Li4CaBi2 (R-3m)

This crystal was built from Li4CaSb2 (R-3m; itself a constructed crystal) by replacing Sb by Bi.

The geometry is from PBEsol (VASP, 520 eV cutoff) under symmetry constraints. Single-point runs followed with the hybrid HSE06 (VASP). Values from the machine-learned potential PET-OMat-S+D3(BJ) and r2SCAN (VASP) follow a separate relaxation.

Computing times, on virtual CPUs of a shared Intel Xeon server
Method | k-points | One run
PBEsol (VASP) | 6×6×6 | 76 s on 1 CPU
r2SCAN (VASP) | 6×6×6 | 3.4 min on 1 CPU
HSE06 (VASP) | 4×4×4 | 2.6 min on 12 CPUs
r2SCANh (VASP) | 4×4×4 | 5.2 min on 12 CPUs
PET-OMat-S+D3(BJ) | n/a | under 1 s on 1 CPU
One run is the wall time to compute the 7-atom cell from scratch, at fixed geometry with those k-points, plus any analysis of its bands, orbitals and charges, which differs between methods.

Spin-orbit coupling is left out of the properties listed below, though the crystal holds Bi.

The crystal is trigonal (R-3m). Its primitive cell in extended XYZ format, in Å:
7
Lattice="-4.7328 0 0 2.3664 -4.0987 0 2.3664 1.3662 8.112" pbc="T T T"
Li 0 0 3.305
Li 0 -2.732 4.807
Li -2.366 -1.366 2.19
Li 2.366 -1.366 5.922
Ca 0 0 0
Bi 0 0 6.178
Bi 0 -2.732 1.934

Property | PBEsol | HSE06 | PET-OMat-S+D3(BJ) | r2SCAN
Band gap (eV) | 0.47 | 0.99 | n/a | 0.96
Formation energy (eV/atom) | −0.671 | n/a | −0.669 | −0.782
Volume per atom (Å³) | 22.48 | n/a | 21.65 | 23.09
Bulk modulus (GPa) | 30 | n/a | 30 | n/a
Harmonic-mean electron mass (m_e) | 0.318 | n/a | n/a | 0.347
Harmonic-mean hole mass (m_e) | 0.17 | n/a | n/a | 0.22

In PBEsol the gap is indirect; the valence edge is mainly Bi p. GAM typically makes a semiconductor's gap 0.7 eV too narrow. GAM in the program VASP disagrees on the band gap, giving 0.00 eV. The hybrid r2SCANh in the program VASP disagrees on the band gap, giving 1.30 eV.

At 0 K, PBEsol finds a vibration that is very soft or unstable, though PBEsol in the program GPAW finds no imaginary vibration at the zone centre.